Relaxed structures from a DFT study of a free-standing 1.35 nm diameter [100] nanowire of Cu (Fm-3m); 45 atoms per repeat

They can include metastable forms, forms that only their symmetry keeps from distorting, and reference structures, such as a clean host or a free molecule. Many lattices were held, and may come from another functional.

A wire (45 Cu atoms), relaxed in PBEsol:
45
Lattice="3.5756 0 0 0 23.9 0 0 -11.95 20.698" pbc="T F F"
Cu 1.788 4.725 4.192
Cu 1.788 7.225 4.192
Cu 0 5.975 5.277
Cu 0 3.475 5.377
Cu 0 8.475 5.377
Cu 1.788 2.225 6.599
Cu 1.788 4.72 6.595
Cu 1.788 7.23 6.595
Cu 1.788 9.725 6.599
Cu 0 1.004 7.848
Cu 0 3.464 7.837
Cu 0 5.975 7.841
Cu 0 8.486 7.837
Cu 0 10.946 7.848
Cu 1.788 -0.181 9.098
Cu 1.788 2.222 9.093
Cu 1.788 4.721 9.095
Cu 1.788 7.229 9.095
Cu 1.788 9.728 9.094
Cu 1.788 12.131 9.098
Cu 0 0.903 10.349
Cu 0 3.467 10.349
Cu 0 5.975 10.349
Cu 0 8.483 10.349
Cu 0 11.047 10.349
Cu 1.788 -0.181 11.6
Cu 1.788 2.222 11.604
Cu 1.788 4.721 11.603
Cu 1.788 7.229 11.603
Cu 1.788 9.728 11.605
Cu 1.788 12.131 11.6
Cu 0 1.004 12.85
Cu 0 3.464 12.861
Cu 0 5.975 12.857
Cu 0 8.486 12.861
Cu 0 10.947 12.85
Cu 1.788 2.225 14.099
Cu 1.788 4.72 14.103
Cu 1.788 7.23 14.103
Cu 1.788 9.725 14.099
Cu 0 3.475 15.321
Cu 0 8.475 15.321
Cu 0 5.975 15.421
Cu 1.788 4.725 16.506
Cu 1.788 7.225 16.506

A wire (45 Cu atoms), relaxed in r2SCAN:
45
Lattice="3.5756 0 0 0 23.9 0 0 -11.95 20.698" pbc="T F F"
Cu 1.788 4.722 4.171
Cu 1.788 7.227 4.173
Cu 0 5.974 5.268
Cu 0 3.46 5.367
Cu 0 8.49 5.367
Cu 1.788 2.21 6.586
Cu 1.788 4.708 6.584
Cu 1.788 7.241 6.584
Cu 1.788 9.74 6.586
Cu 0 0.986 7.837
Cu 0 3.454 7.834
Cu 0 5.975 7.832
Cu 0 8.497 7.833
Cu 0 10.965 7.837
Cu 1.788 -0.202 9.09
Cu 1.788 2.207 9.086
Cu 1.788 4.72 9.091
Cu 1.788 7.23 9.09
Cu 1.788 9.743 9.085
Cu 1.788 12.152 9.09
Cu 0 0.889 10.349
Cu 0 3.459 10.349
Cu 0 5.975 10.349
Cu 0 8.491 10.349
Cu 0 11.061 10.349
Cu 1.788 -0.202 11.608
Cu 1.788 2.207 11.613
Cu 1.788 4.72 11.608
Cu 1.788 7.23 11.607
Cu 1.788 9.743 11.612
Cu 1.788 12.152 11.608
Cu 0 0.985 12.861
Cu 0 3.453 12.865
Cu 0 5.975 12.866
Cu 0 8.496 12.864
Cu 0 10.964 12.861
Cu 1.788 2.21 14.112
Cu 1.788 4.709 14.114
Cu 1.788 7.242 14.114
Cu 1.788 9.74 14.112
Cu 0 3.46 15.331
Cu 0 8.49 15.331
Cu 0 5.976 15.43
Cu 1.788 4.723 16.525
Cu 1.788 7.228 16.527
